Relaxed crystal structures

Ba8Nb7O24 (P3m1), relaxed in r2SCAN:
{"group": "P3m1", "cell": {"a": 5.858, "c": 19.001}, "sites": [["Ba", "1a", 0, 0, 0], ["Ba", "1a", 0, 0, 0.2234], ["Ba", "1a", 0, 0, 0.6032], ["Ba", "1b", "1/3", "2/3", 0.099], ["Ba", "1b", "1/3", "2/3", 0.487], ["Ba", "1b", "1/3", "2/3", 0.7192], ["Ba", "1c", "2/3", "1/3", 0.3511], ["Ba", "1c", "2/3", "1/3", 0.8641], ["Nb", "1a", 0, 0, 0.4146], ["Nb", "1a", 0, 0, 0.7925], ["Nb", "1b", "1/3", "2/3", 0.291], ["Nb", "1b", "1/3", "2/3", 0.919], ["Nb", "1c", "2/3", "1/3", 0.1576], ["Nb", "1c", "2/3", "1/3", 0.5352], ["Nb", "1c", "2/3", "1/3", 0.6683], ["O", "3d", 0.1641, 0.8359, 0.8435], ["O", "3d", 0.1674, 0.8326, 0.3551], ["O", "3d", 0.49, 0.51, 0.968], ["O", "3d", 0.4968, 0.5032, 0.2345], ["O", "3d", 0.505, 0.495, 0.6016], ["O", "3d", 0.8296, 0.1704, 0.114], ["O", "3d", 0.8362, 0.1638, 0.4759], ["O", "3d", 0.837, 0.163, 0.7247]]}

Ba8Nb7O24 (P-3m1), relaxed in r2SCAN:
{"group": "P-3m1", "cell": {"a": 5.805, "c": 18.915}, "sites": [["Nb", "1a", 0, 0, 0], ["Nb", "2d", "2/3", "1/3", 0.1238], ["Nb", "2d", "1/3", "2/3", 0.2523], ["Nb", "2c", 0, 0, 0.3851], ["Ba", "2d", "1/3", "2/3", 0.0636], ["Ba", "2c", 0, 0, 0.1899], ["Ba", "2d", "2/3", "1/3", 0.3191], ["Ba", "2d", "1/3", "2/3", 0.4556], ["O", "6i", 0.8325, 0.1675, 0.0622], ["O", "6i", 0.4988, 0.5012, 0.1854], ["O", "6i", 0.1686, 0.8314, 0.3069], ["O", "6i", 0.8364, 0.1636, 0.4293]]}
